Relaxed point defects in Al2WO6 (P-31m)

Each is one defect in a periodic cell, named by the atoms that it adds and removes. Nearby atoms may have rearranged, and its site needn't be the most stable one. Unless it was free, the lattice is the bulk crystal's, which may come from another functional.

Ru in place of one Al atom (Al15O48RuW8, charge +1, atomic moments summing to 1.9 μB), loosely relaxed in r2SCAN:
72
Lattice="9.5107 0 0 4.7553 8.2365 0 2.3777 -4.1182 8.5473" pbc="T T T"
Al 7.079 1.341 -0.001
Al 2.415 1.35 0.005
Ru 9.516 2.747 0
Al 4.753 2.751 0
Al 4.755 5.49 0
Al 7.125 6.859 0
O 1.565 0 1.022
O 6.318 -0.025 1.029
O 3.983 1.365 1.032
O 6.349 2.76 1.026
O 3.968 4.122 1.032
O 6.337 5.491 1.033
O 11.102 5.478 1.028
O 8.71 6.876 1.028
O 13.481 6.863 1.032
O 8.65 1.317 1.054
O 11.185 2.732 1.061
O 8.713 4.18 1.062
W 4.747 -0.006 2.141
W 9.536 -0.052 2.164
W 7.081 4.132 2.161
W 11.922 4.155 2.162
O 5.544 -1.365 3.25
O 7.943 -0.01 3.244
O 5.538 1.368 3.241
O 10.29 1.355 3.239
O 7.921 2.759 3.227
O 10.322 4.125 3.238
O 10.306 -1.381 3.265
O 3.175 -0.005 3.253
O 12.673 2.757 3.251
O 5.547 4.122 3.266
O 7.909 5.48 3.256
O 12.696 5.493 3.257
Al 7.133 1.375 4.223
Al 9.517 2.754 4.245
Al 2.389 -1.373 4.3
Al 7.131 -1.376 4.273
Al 11.884 1.369 4.274
Al 4.741 2.736 4.274
Al 9.511 5.49 4.273
Al 14.269 5.489 4.323
O 3.979 -1.362 5.309
O 8.718 -1.356 5.303
O 6.351 0.01 5.288
O 11.075 -0.004 5.308
O 3.971 1.358 5.295
O 8.714 1.378 5.281
O 6.345 2.74 5.281
O 11.095 2.75 5.294
O 8.701 4.108 5.29
O 13.465 4.11 5.306
O 6.352 5.479 5.319
O 11.101 5.483 5.296
W 4.804 0.009 6.385
W 9.479 0.046 6.383
W 7.12 4.065 6.385
W 11.88 4.112 6.406
O 3.222 -2.781 7.484
O 7.893 -2.754 7.516
O 5.54 -1.362 7.518
O 10.221 -1.405 7.493
O 7.929 0.005 7.514
O 12.715 0.081 7.485
O 5.555 1.373 7.513
O 10.292 1.355 7.523
O 7.923 2.741 7.513
O 12.684 2.764 7.514
O 10.311 4.103 7.517
O 15.078 4.116 7.521
Al 11.89 1.414 8.543
Al 14.272 2.739 8.546

Ru in place of one Al atom (Al15O48RuW8, charge +3, atomic moments summing to 1.9 μB), loosely relaxed in r2SCAN:
72
Lattice="9.5107 0 0 4.7553 8.2365 0 2.3777 -4.1182 8.5473" pbc="T T T"
Al 7.07 1.335 -0.001
Ru 9.504 2.741 0
Al 4.75 5.487 -0.001
Al 9.516 5.557 0.001
Al 7.131 6.861 0
Al 11.892 6.863 0.002
O 1.556 0.006 1.013
O 6.324 -0.021 1.036
O 3.984 1.369 1.034
O 8.68 1.373 1.042
O 11.11 2.707 1.04
O 6.368 2.776 1.012
O 3.959 4.116 1.034
O 8.744 4.149 1.041
O 6.342 5.489 1.036
O 11.109 5.46 1.015
O 8.704 6.875 1.035
O 13.484 6.867 1.037
W 4.74 -0.008 2.141
W 9.564 -0.101 2.193
W 7.035 4.145 2.192
W 11.948 4.193 2.19
O 7.953 -0.01 3.233
O 5.527 1.379 3.238
O 10.283 1.352 3.228
O 7.928 2.77 3.212
O 12.649 2.758 3.236
O 10.326 4.131 3.218
O 7.912 5.468 3.25
O 5.548 -1.361 3.253
O 10.314 -1.395 3.277
O 3.172 -0.011 3.258
O 5.533 4.121 3.273
O 12.709 5.496 3.264
Al 7.13 1.378 4.166
Al 9.525 2.77 4.224
Al 2.407 -1.374 4.321
Al 7.132 -1.375 4.273
Al 11.875 1.364 4.273
Al 4.71 2.718 4.274
Al 9.52 5.495 4.273
Al 14.27 5.485 4.381
O 3.986 -1.362 5.328
O 8.724 -1.346 5.314
O 6.36 0.021 5.282
O 11.068 -0.009 5.318
O 3.958 1.338 5.31
O 8.705 1.392 5.27
O 6.336 2.73 5.274
O 11.088 2.751 5.288
O 8.692 4.117 5.295
O 13.469 4.096 5.308
O 6.364 5.48 5.334
O 11.107 5.484 5.293
W 4.851 0.012 6.356
W 9.451 0.095 6.353
W 7.108 4.019 6.355
W 11.875 4.107 6.406
O 7.899 -2.751 7.509
O 3.211 -2.74 7.505
O 10.286 -1.408 7.504
O 5.528 -1.348 7.532
O 7.935 0.005 7.51
O 12.656 0.03 7.507
O 10.295 1.343 7.533
O 5.544 1.369 7.512
O 7.925 2.746 7.51
O 12.688 2.763 7.512
O 10.307 4.098 7.512
O 15.099 4.125 7.534
Al 4.816 -2.775 8.546
Al 7.135 -1.371 8.545

Ru in place of one Al atom (Al15O48RuW8, charge -3), loosely relaxed in r2SCAN:
72
Lattice="9.5107 0 0 4.7553 8.2365 0 2.3777 -4.1182 8.5473" pbc="T T T"
Al 2.399 1.356 0.002
Ru 9.51 2.743 0
Al 4.754 5.489 -0.001
Al 7.118 6.853 0
Al 11.898 6.856 0
O 1.589 -0.002 1.014
O 6.33 -0.018 1.017
O 3.982 1.361 1.024
O 6.342 2.745 1.015
O 3.983 4.123 1.025
O 6.321 5.499 1.022
O 11.093 5.487 1.015
O 13.471 6.837 1.027
O 8.709 6.879 1.021
O 8.65 1.273 1.075
O 11.216 2.729 1.081
O 8.675 4.233 1.081
W 4.753 -0.006 2.145
W 9.506 -0.021 2.142
W 7.12 4.132 2.141
W 11.906 4.123 2.142
O 5.544 -1.373 3.247
O 5.549 1.364 3.234
O 10.316 1.372 3.245
O 7.92 2.74 3.232
O 10.299 4.122 3.249
O 10.315 -1.383 3.274
O 3.174 -0.003 3.252
O 7.923 -0.008 3.256
O 12.692 2.755 3.272
O 5.528 4.121 3.268
O 7.912 5.5 3.272
O 12.692 5.506 3.271
Al 9.508 2.74 4.247
Al 2.371 -1.375 4.298
Al 7.137 -1.372 4.273
Al 7.137 1.371 4.266
Al 11.892 1.374 4.274
Al 4.762 2.747 4.274
Al 9.502 5.485 4.273
Al 14.267 5.494 4.28
O 3.964 -1.381 5.297
O 8.71 -1.373 5.292
O 6.361 0.001 5.275
O 11.102 0.01 5.3
O 3.977 1.376 5.274
O 8.717 1.387 5.271
O 6.334 2.725 5.278
O 11.095 2.749 5.294
O 8.721 4.101 5.274
O 13.468 4.123 5.312
O 6.334 5.487 5.314
O 11.094 5.486 5.299
W 4.768 0.011 6.405
W 9.491 0.005 6.404
W 7.139 4.099 6.405
W 11.883 4.117 6.402
O 3.248 -2.841 7.466
O 7.906 -2.746 7.529
O 5.544 -1.376 7.531
O 10.186 -1.383 7.471
O 7.902 0.009 7.52
O 12.726 0.114 7.466
O 5.563 1.386 7.522
O 10.304 1.375 7.531
O 7.924 2.722 7.524
O 12.68 2.767 7.523
O 10.311 4.101 7.526
O 15.059 4.117 7.531
Al 9.487 -2.761 8.546
Al 7.132 -1.364 8.546
Al 11.885 1.399 8.545

Ru in place of one Al atom (Al15O48RuW8, charge -2, atomic moments summing to 1 μB), loosely relaxed in r2SCAN:
72
Lattice="9.5107 0 0 4.7553 8.2365 0 2.3777 -4.1182 8.5473" pbc="T T T"
Al 2.398 1.357 0.002
Ru 9.51 2.743 0
Al 4.755 2.755 0
Al 4.755 5.49 -0.001
Al 7.121 6.855 0
O 1.584 -0.001 1.016
O 6.325 -0.018 1.02
O 3.982 1.361 1.026
O 6.345 2.747 1.017
O 3.981 4.124 1.027
O 6.324 5.5 1.026
O 11.095 5.484 1.018
O 13.472 6.841 1.028
O 8.712 6.88 1.023
O 8.656 1.275 1.077
O 11.211 2.733 1.082
O 8.673 4.226 1.082
W 4.753 -0.005 2.144
W 9.507 -0.024 2.145
W 7.118 4.134 2.144
W 11.908 4.124 2.143
O 5.542 -1.372 3.244
O 5.546 1.362 3.232
O 10.313 1.368 3.243
O 7.918 2.742 3.23
O 10.303 4.123 3.248
O 10.314 -1.382 3.271
O 3.179 -0.003 3.251
O 7.926 -0.01 3.253
O 12.691 2.756 3.268
O 5.531 4.121 3.266
O 7.908 5.497 3.269
O 12.689 5.502 3.27
Al 9.508 2.74 4.244
Al 2.372 -1.375 4.301
Al 7.135 -1.373 4.274
Al 7.137 1.371 4.263
Al 11.891 1.373 4.274
Al 4.761 2.747 4.274
Al 9.502 5.485 4.273
Al 14.268 5.494 4.283
O 3.967 -1.377 5.298
O 8.71 -1.369 5.294
O 6.356 0.001 5.276
O 11.097 0.009 5.302
O 3.977 1.375 5.277
O 8.719 1.385 5.275
O 6.336 2.728 5.28
O 11.098 2.753 5.296
O 8.716 4.098 5.276
O 13.464 4.121 5.313
O 6.334 5.485 5.317
O 11.094 5.484 5.302
W 4.77 0.012 6.404
W 9.488 0.007 6.401
W 7.14 4.096 6.402
W 11.884 4.117 6.402
O 3.241 -2.84 7.464
O 7.904 -2.751 7.525
O 5.542 -1.373 7.53
O 10.191 -1.377 7.469
O 7.906 0.008 7.518
O 12.727 0.108 7.465
O 5.563 1.384 7.519
O 10.302 1.37 7.529
O 7.926 2.724 7.52
O 12.68 2.767 7.521
O 10.316 4.103 7.524
O 15.063 4.12 7.53
Al 9.489 -2.759 8.546
Al 11.886 1.396 8.545
Al 14.276 2.738 8.546

Ru in place of one Al atom (Al15O48RuW8, atomic moments summing to 1 μB), loosely relaxed in r2SCAN:
72
Lattice="9.5107 0 0 4.7553 8.2365 0 2.3777 -4.1182 8.5473" pbc="T T T"
Al 2.41 1.352 0.001
Al 7.1 1.353 -0.001
Ru 9.511 2.743 0
Al 4.756 2.754 0
Al 4.754 5.49 -0.001
Al 7.123 6.857 -0.001
Al 11.897 6.858 -0.001
O 1.573 -0.003 1.025
O 6.321 -0.02 1.026
O 3.985 1.363 1.028
O 6.348 2.756 1.024
O 3.969 4.123 1.031
O 6.331 5.494 1.033
O 11.103 5.479 1.027
O 8.712 6.885 1.027
O 13.478 6.852 1.033
O 8.658 1.288 1.065
O 11.204 2.727 1.067
O 8.68 4.219 1.065
W 4.751 -0.003 2.143
W 9.519 -0.034 2.154
W 7.105 4.131 2.152
W 11.91 4.137 2.152
O 5.542 -1.369 3.247
O 7.935 -0.012 3.249
O 5.542 1.366 3.239
O 10.3 1.36 3.24
O 7.919 2.752 3.227
O 10.314 4.123 3.239
O 10.306 -1.38 3.263
O 3.178 -0.003 3.253
O 12.682 2.757 3.255
O 5.543 4.123 3.262
O 7.907 5.487 3.262
O 12.689 5.491 3.26
Al 7.135 1.372 4.247
Al 9.513 2.745 4.25
Al 2.38 -1.373 4.297
Al 7.13 -1.376 4.273
Al 11.889 1.372 4.273
Al 4.752 2.742 4.273
Al 9.507 5.488 4.273
Al 14.266 5.491 4.3
O 3.974 -1.368 5.308
O 8.713 -1.36 5.297
O 6.346 0.005 5.286
O 11.084 0.002 5.305
O 3.975 1.366 5.291
O 8.714 1.378 5.283
O 6.343 2.737 5.285
O 11.098 2.752 5.294
O 8.706 4.103 5.284
O 13.465 4.115 5.307
O 6.344 5.481 5.319
O 11.097 5.483 5.3
W 4.783 0.007 6.395
W 9.486 0.022 6.393
W 7.131 4.086 6.394
W 11.884 4.115 6.403
O 3.239 -2.83 7.48
O 7.899 -2.754 7.52
O 5.541 -1.363 7.519
O 10.2 -1.383 7.48
O 7.918 0.009 7.514
O 12.72 0.101 7.481
O 5.555 1.375 7.514
O 10.295 1.363 7.521
O 7.923 2.734 7.513
O 12.684 2.768 7.518
O 10.319 4.101 7.52
O 15.073 4.118 7.523
Al 11.888 1.41 8.546

Ru in place of one Al atom (Al15O48RuW8, charge +2, atomic moments summing to 2.8 μB), loosely relaxed in r2SCAN:
72
Lattice="9.5107 0 0 4.7553 8.2365 0 2.3777 -4.1182 8.5473" pbc="T T T"
Al 7.08 1.341 -0.001
Ru 9.507 2.742 -0.001
Al 4.751 5.488 -0.001
Al 9.515 5.551 0
Al 7.127 6.859 -0.001
Al 11.895 6.861 0
O 1.564 0.001 1.022
O 6.324 -0.021 1.032
O 8.67 1.346 1.043
O 3.985 1.368 1.033
O 11.138 2.709 1.042
O 6.357 2.769 1.025
O 3.958 4.118 1.033
O 8.724 4.172 1.043
O 6.339 5.487 1.034
O 11.108 5.469 1.025
O 8.706 6.878 1.031
O 13.483 6.866 1.035
W 4.745 -0.008 2.143
W 9.552 -0.074 2.181
W 7.058 4.136 2.179
W 11.93 4.177 2.178
O 7.946 -0.01 3.239
O 5.533 1.374 3.24
O 10.285 1.353 3.235
O 7.925 2.768 3.223
O 12.659 2.757 3.242
O 10.325 4.127 3.23
O 5.547 -1.364 3.251
O 10.308 -1.388 3.269
O 3.174 -0.007 3.255
O 5.538 4.121 3.268
O 7.912 5.474 3.252
O 12.703 5.492 3.261
Al 7.133 1.378 4.193
Al 9.521 2.762 4.237
Al 2.399 -1.374 4.31
Al 7.132 -1.375 4.273
Al 11.878 1.366 4.273
Al 4.724 2.726 4.273
Al 9.515 5.492 4.273
Al 14.271 5.488 4.353
O 3.983 -1.36 5.317
O 8.72 -1.352 5.308
O 6.353 0.017 5.285
O 11.07 -0.008 5.311
O 3.964 1.347 5.305
O 8.708 1.383 5.277
O 6.34 2.734 5.279
O 11.092 2.75 5.292
O 8.697 4.114 5.294
O 13.469 4.104 5.306
O 6.361 5.478 5.323
O 11.104 5.485 5.296
W 4.828 0.005 6.369
W 9.468 0.071 6.366
W 7.112 4.043 6.367
W 11.877 4.111 6.403
O 3.221 -2.768 7.503
O 7.9 -2.751 7.514
O 5.536 -1.353 7.521
O 10.256 -1.403 7.503
O 7.933 0.006 7.512
O 12.672 0.053 7.505
O 5.546 1.367 7.513
O 10.294 1.353 7.524
O 7.922 2.745 7.512
O 12.688 2.765 7.513
O 10.31 4.099 7.516
O 15.088 4.12 7.522
Al 4.81 -2.774 8.546
Al 7.135 -1.367 8.546

Ru in place of one Al atom (Al15O48RuW8, charge +3, atomic moments summing to 1.9 μB), loosely relaxed in HSE06:
72
Lattice="9.5107 0 0 4.7553 8.2365 0 2.3777 -4.1182 8.5473" pbc="T T T"
Ru 9.504 2.74 0
Al 4.749 5.487 -0.001
Al 9.516 5.55 0.001
Al 7.131 6.861 0
Al 11.892 6.865 0.001
O 1.55 0.004 1.017
O 6.319 -0.017 1.036
O 3.982 1.363 1.035
O 8.696 1.39 1.032
O 11.091 2.711 1.032
O 6.37 2.781 1.017
O 3.95 4.114 1.036
O 8.749 4.13 1.032
O 6.347 5.483 1.036
O 11.113 5.455 1.017
O 8.71 6.877 1.034
O 13.486 6.875 1.038
W 4.74 -0.01 2.14
W 9.568 -0.101 2.195
W 7.034 4.143 2.191
W 11.945 4.195 2.191
O 7.957 -0.008 3.228
O 10.276 1.348 3.225
O 5.523 1.376 3.236
O 7.928 2.775 3.21
O 12.644 2.76 3.232
O 10.331 4.131 3.216
O 7.912 5.462 3.245
O 5.548 -1.355 3.251
O 10.31 -1.393 3.274
O 3.177 -0.011 3.255
O 5.538 4.121 3.27
O 12.708 5.491 3.262
Al 7.129 1.38 4.154
Al 9.526 2.773 4.222
Al 2.411 -1.375 4.324
Al 7.134 -1.373 4.273
Al 11.872 1.362 4.273
Al 4.706 2.716 4.274
Al 9.523 5.497 4.273
Al 14.271 5.483 4.392
O 3.989 -1.357 5.331
O 8.728 -1.344 5.318
O 6.355 0.022 5.284
O 11.062 -0.012 5.321
O 3.958 1.332 5.314
O 8.706 1.387 5.272
O 6.339 2.734 5.276
O 11.09 2.755 5.291
O 8.688 4.12 5.301
O 13.464 4.094 5.311
O 6.369 5.476 5.336
O 11.113 5.48 5.295
W 4.852 0.009 6.356
W 9.453 0.098 6.352
W 7.107 4.019 6.354
W 11.873 4.108 6.406
O 7.9 -2.757 7.509
O 3.197 -2.726 7.514
O 10.306 -1.403 7.513
O 5.527 -1.341 7.529
O 7.942 0.004 7.509
O 12.65 0.009 7.516
O 10.29 1.339 7.529
O 5.538 1.363 7.51
O 7.922 2.753 7.51
O 12.682 2.765 7.512
O 10.311 4.103 7.513
O 15.106 4.125 7.531
Al 4.81 -2.771 8.546
Al 9.452 -2.78 8.546
Al 7.136 -1.372 8.545

Ru in place of one Al atom (Al15O48RuW8, charge +2, atomic moments summing to 2.8 μB), loosely relaxed in HSE06:
72
Lattice="9.5107 0 0 4.7553 8.2365 0 2.3777 -4.1182 8.5473" pbc="T T T"
Al 2.425 1.349 -0.001
Al 7.085 1.344 -0.001
Al 4.758 2.75 -0.001
Ru 9.508 2.743 0
Al 4.75 5.487 -0.001
Al 9.515 5.543 0
Al 7.128 6.86 -0.001
Al 11.894 6.862 0
O 1.557 -0.002 1.028
O 6.319 -0.017 1.032
O 3.984 1.362 1.032
O 8.682 1.356 1.035
O 11.126 2.716 1.035
O 6.359 2.775 1.03
O 3.952 4.116 1.033
O 8.726 4.157 1.034
O 6.344 5.482 1.035
O 11.114 5.465 1.029
O 8.712 6.88 1.031
O 13.485 6.872 1.035
W 4.744 -0.008 2.141
W 9.552 -0.073 2.18
W 7.059 4.136 2.179
W 11.93 4.176 2.178
O 5.546 -1.357 3.249
O 7.949 -0.009 3.235
O 10.279 1.35 3.233
O 5.529 1.371 3.237
O 7.925 2.773 3.221
O 12.656 2.759 3.238
O 10.33 4.126 3.227
O 7.913 5.47 3.247
O 10.303 -1.384 3.266
O 3.179 -0.007 3.251
O 5.545 4.122 3.266
O 12.701 5.485 3.259
Al 7.132 1.378 4.184
Al 9.522 2.765 4.236
Al 2.402 -1.374 4.31
Al 7.133 -1.374 4.273
Al 11.877 1.365 4.273
Al 4.72 2.724 4.273
Al 9.517 5.493 4.273
Al 14.271 5.486 4.362
O 3.985 -1.355 5.32
O 8.723 -1.35 5.312
O 6.346 0.018 5.287
O 11.065 -0.01 5.313
O 3.963 1.343 5.308
O 8.709 1.377 5.28
O 6.344 2.739 5.281
O 11.095 2.755 5.295
O 8.694 4.116 5.299
O 13.463 4.101 5.309
O 6.365 5.476 5.325
O 11.11 5.48 5.298
W 4.828 0.005 6.368
W 9.469 0.071 6.366
W 7.112 4.044 6.368
W 11.877 4.111 6.406
O 3.209 -2.76 7.511
O 7.9 -2.757 7.514
O 10.271 -1.397 7.511
O 5.534 -1.346 7.517
O 7.94 0.004 7.512
O 12.672 0.039 7.512
O 10.288 1.349 7.518
O 5.541 1.363 7.512
O 7.92 2.751 7.512
O 12.682 2.767 7.514
O 10.315 4.103 7.516
O 15.095 4.118 7.517

Ru in place of one Al atom (Al15O48RuW8, charge +1, atomic moments summing to 1.9 μB), loosely relaxed in HSE06:
72
Lattice="9.5107 0 0 4.7553 8.2365 0 2.3777 -4.1182 8.5473" pbc="T T T"
Al 7.09 1.347 -0.001
Al 2.417 1.354 0.005
Ru 9.508 2.743 -0.001
Al 4.754 5.49 -0.001
Al 7.129 6.86 0
Al 11.897 6.856 0
O 1.56 0 1.026
O 6.316 -0.021 1.028
O 8.659 1.323 1.049
O 3.986 1.361 1.032
O 6.352 2.771 1.032
O 3.962 4.124 1.034
O 8.712 4.162 1.048
O 6.345 5.484 1.034
O 11.109 5.474 1.031
O 8.714 6.878 1.029
O 13.487 6.867 1.034
O 11.175 2.732 1.057
W 4.749 -0.006 2.139
W 9.535 -0.05 2.163
W 7.078 4.131 2.165
W 11.915 4.148 2.156
O 5.542 -1.36 3.246
O 3.181 -0.005 3.249
O 7.946 -0.01 3.24
O 5.535 1.366 3.236
O 10.285 1.353 3.236
O 7.919 2.764 3.227
O 12.67 2.761 3.248
O 10.324 4.125 3.235
O 10.301 -1.377 3.262
O 5.551 4.122 3.264
O 7.909 5.474 3.25
O 12.692 5.484 3.256
Al 7.132 1.37 4.219
Al 9.518 2.757 4.247
Al 2.392 -1.373 4.299
Al 7.131 -1.375 4.273
Al 11.884 1.369 4.273
Al 4.734 2.732 4.273
Al 9.513 5.491 4.273
Al 14.264 5.49 4.328
O 3.98 -1.36 5.312
O 8.72 -1.352 5.306
O 6.341 0.012 5.29
O 11.07 -0.007 5.31
O 3.972 1.354 5.298
O 8.715 1.372 5.284
O 6.347 2.744 5.283
O 11.098 2.755 5.298
O 8.696 4.111 5.295
O 13.462 4.11 5.31
O 6.355 5.475 5.319
O 11.105 5.478 5.3
W 4.796 0.006 6.39
W 9.48 0.044 6.384
W 7.117 4.063 6.381
W 11.881 4.114 6.407
O 3.207 -2.773 7.498
O 7.896 -2.757 7.517
O 5.54 -1.355 7.515
O 10.23 -1.4 7.498
O 7.936 0.008 7.513
O 12.71 0.073 7.489
O 5.554 1.368 7.512
O 10.291 1.35 7.52
O 7.922 2.751 7.512
O 12.682 2.77 7.514
O 10.315 4.105 7.518
O 15.088 4.113 7.515
Al 7.132 -1.363 8.546
Al 11.893 1.414 8.542

Ru in place of one Al atom (Al15O48RuW8, atomic moments summing to 1 μB), loosely relaxed in HSE06:
72
Lattice="9.5107 0 0 4.7553 8.2365 0 2.3777 -4.1182 8.5473" pbc="T T T"
Al 2.406 1.354 0
Al 7.103 1.355 -0.001
Ru 9.511 2.744 -0.001
Al 4.756 2.756 0
Al 4.754 5.489 -0.001
Al 7.123 6.857 -0.001
Al 11.899 6.857 -0.001
O 1.566 -0.004 1.028
O 6.317 -0.02 1.026
O 3.986 1.359 1.028
O 6.351 2.763 1.027
O 3.963 4.124 1.033
O 6.333 5.488 1.035
O 11.108 5.473 1.03
O 8.715 6.886 1.027
O 13.483 6.857 1.034
O 8.663 1.289 1.062
O 11.199 2.732 1.064
O 8.677 4.212 1.063
W 4.752 -0.003 2.141
W 9.517 -0.031 2.152
W 7.107 4.131 2.151
W 11.909 4.135 2.151
O 5.539 -1.365 3.244
O 3.183 -0.002 3.249
O 7.94 -0.012 3.246
O 5.54 1.362 3.234
O 10.296 1.357 3.237
O 7.918 2.756 3.224
O 10.32 4.121 3.236
O 10.3 -1.375 3.261
O 12.68 2.763 3.254
O 5.55 4.125 3.26
O 7.904 5.484 3.26
O 12.686 5.484 3.257
Al 7.134 1.371 4.245
Al 2.38 -1.373 4.294
Al 7.131 -1.375 4.273
Al 11.889 1.372 4.273
Al 4.752 2.743 4.273
Al 9.513 2.746 4.253
Al 9.507 5.488 4.273
Al 14.266 5.491 4.301
O 3.975 -1.362 5.311
O 8.715 -1.356 5.3
O 6.338 0.006 5.289
O 11.079 0 5.308
O 3.979 1.362 5.292
O 8.716 1.37 5.285
O 6.348 2.742 5.286
O 11.101 2.756 5.298
O 8.701 4.103 5.286
O 13.461 4.115 5.312
O 6.348 5.478 5.322
O 11.1 5.478 5.302
W 4.781 0.008 6.395
W 9.488 0.019 6.395
W 7.132 4.088 6.395
W 11.885 4.115 6.405
O 3.232 -2.828 7.482
O 7.898 -2.757 7.519
O 5.538 -1.355 7.517
O 10.204 -1.379 7.483
O 7.925 0.01 7.512
O 12.722 0.094 7.484
O 5.553 1.369 7.513
O 10.29 1.357 7.518
O 7.919 2.739 7.512
O 12.681 2.77 7.518
O 10.323 4.102 7.52
O 15.081 4.117 7.52
Al 11.887 1.405 8.546

Ru in place of one Al atom (Al15O48RuW8, charge -1), relaxed in HSE06:
72
Lattice="9.5107 0 0 4.7553 8.2365 0 2.3777 -4.1182 8.5473" pbc="T T T"
Al 2.391 1.36 0.001
Al 7.119 1.364 -0.001
Ru 9.513 2.745 -0.001
Al 4.756 2.756 0
Al 4.756 5.49 -0.001
Al 7.122 6.856 0
O 1.568 0 1.021
O 6.318 -0.016 1.024
O 3.981 1.359 1.027
O 6.354 2.758 1.019
O 3.971 4.126 1.032
O 6.328 5.494 1.033
O 11.102 5.471 1.022
O 13.479 6.848 1.034
O 8.717 6.885 1.026
O 8.667 1.274 1.086
O 11.212 2.741 1.09
O 8.665 4.22 1.089
W 4.753 -0.002 2.14
W 9.504 -0.022 2.144
W 7.122 4.135 2.143
W 11.907 4.12 2.143
O 5.537 -1.368 3.24
O 3.186 -0.002 3.248
O 7.935 -0.015 3.25
O 5.542 1.358 3.228
O 10.306 1.36 3.237
O 7.913 2.749 3.223
O 10.315 4.123 3.241
O 10.305 -1.373 3.266
O 12.69 2.763 3.263
O 5.546 4.124 3.261
O 7.899 5.49 3.268
O 12.681 5.489 3.263
Al 9.509 2.739 4.245
Al 2.372 -1.373 4.301
Al 7.131 -1.375 4.274
Al 7.136 1.37 4.261
Al 11.891 1.373 4.273
Al 4.764 2.749 4.273
Al 9.503 5.485 4.273
Al 14.265 5.493 4.285
O 3.974 -1.367 5.305
O 8.711 -1.359 5.297
O 6.339 0 5.283
O 11.086 0.008 5.308
O 3.984 1.371 5.283
O 8.72 1.373 5.28
O 6.345 2.739 5.285
O 11.103 2.758 5.299
O 8.705 4.095 5.277
O 13.458 4.119 5.317
O 6.339 5.477 5.323
O 11.096 5.478 5.307
W 4.766 0.013 6.404
W 9.489 0.004 6.403
W 7.143 4.099 6.403
W 11.886 4.116 6.406
O 3.233 -2.844 7.457
O 7.902 -2.757 7.522
O 5.533 -1.36 7.524
O 10.194 -1.368 7.46
O 7.915 0.01 7.513
O 12.735 0.103 7.457
O 5.559 1.374 7.514
O 10.296 1.357 7.525
O 7.922 2.731 7.513
O 12.678 2.767 7.519
O 10.323 4.105 7.521
O 15.077 4.121 7.527
Al 11.886 1.388 8.546
Al 14.277 2.739 8.546

Ru in place of one Al atom (Al15O48RuW8, charge -2, atomic moments summing to 1 μB), relaxed in HSE06:
72
Lattice="9.5107 0 0 4.7553 8.2365 0 2.3777 -4.1182 8.5473" pbc="T T T"
Al 2.39 1.362 0.001
Ru 9.512 2.745 0
Al 7.119 6.855 0
Al 11.902 6.855 0
O 1.578 -0.001 1.017
O 6.32 -0.018 1.02
O 3.983 1.357 1.026
O 6.348 2.754 1.018
O 3.974 4.126 1.031
O 6.326 5.492 1.029
O 11.099 5.477 1.019
O 13.479 6.845 1.032
O 8.717 6.884 1.024
O 8.659 1.272 1.081
O 11.214 2.738 1.087
O 8.666 4.224 1.088
W 4.754 -0.004 2.141
W 9.505 -0.017 2.142
W 7.123 4.131 2.141
W 11.904 4.119 2.141
O 5.538 -1.368 3.239
O 3.187 -0.003 3.244
O 5.544 1.356 3.225
O 10.312 1.366 3.241
O 7.913 2.745 3.226
O 10.307 4.123 3.247
O 10.309 -1.375 3.269
O 7.933 -0.012 3.252
O 12.691 2.763 3.271
O 5.54 4.123 3.263
O 7.902 5.492 3.269
O 12.683 5.495 3.268
Al 9.507 2.739 4.244
Al 2.371 -1.375 4.301
Al 7.136 -1.371 4.274
Al 7.137 1.367 4.267
Al 11.893 1.374 4.274
Al 4.764 2.749 4.274
Al 9.5 5.484 4.273
Al 14.265 5.495 4.28
O 3.968 -1.374 5.299
O 8.712 -1.363 5.295
O 6.348 -0.001 5.277
O 11.094 0.01 5.305
O 3.983 1.373 5.273
O 8.722 1.378 5.277
O 6.342 2.734 5.283
O 11.102 2.76 5.302
O 8.708 4.096 5.276
O 13.458 4.122 5.32
O 6.335 5.478 5.32
O 11.096 5.479 5.307
W 4.764 0.011 6.406
W 9.493 0.002 6.404
W 7.141 4.102 6.405
W 11.885 4.117 6.405
O 3.235 -2.845 7.459
O 7.902 -2.756 7.525
O 5.538 -1.367 7.53
O 10.19 -1.374 7.465
O 7.913 0.011 7.515
O 12.732 0.108 7.462
O 5.561 1.378 7.517
O 10.298 1.365 7.529
O 7.921 2.73 7.516
O 12.678 2.77 7.521
O 10.321 4.105 7.522
O 15.071 4.118 7.528
Al 9.496 -2.755 8.546
Al 7.132 -1.359 8.546
Al 7.132 1.371 8.546
Al 11.886 1.388 8.545
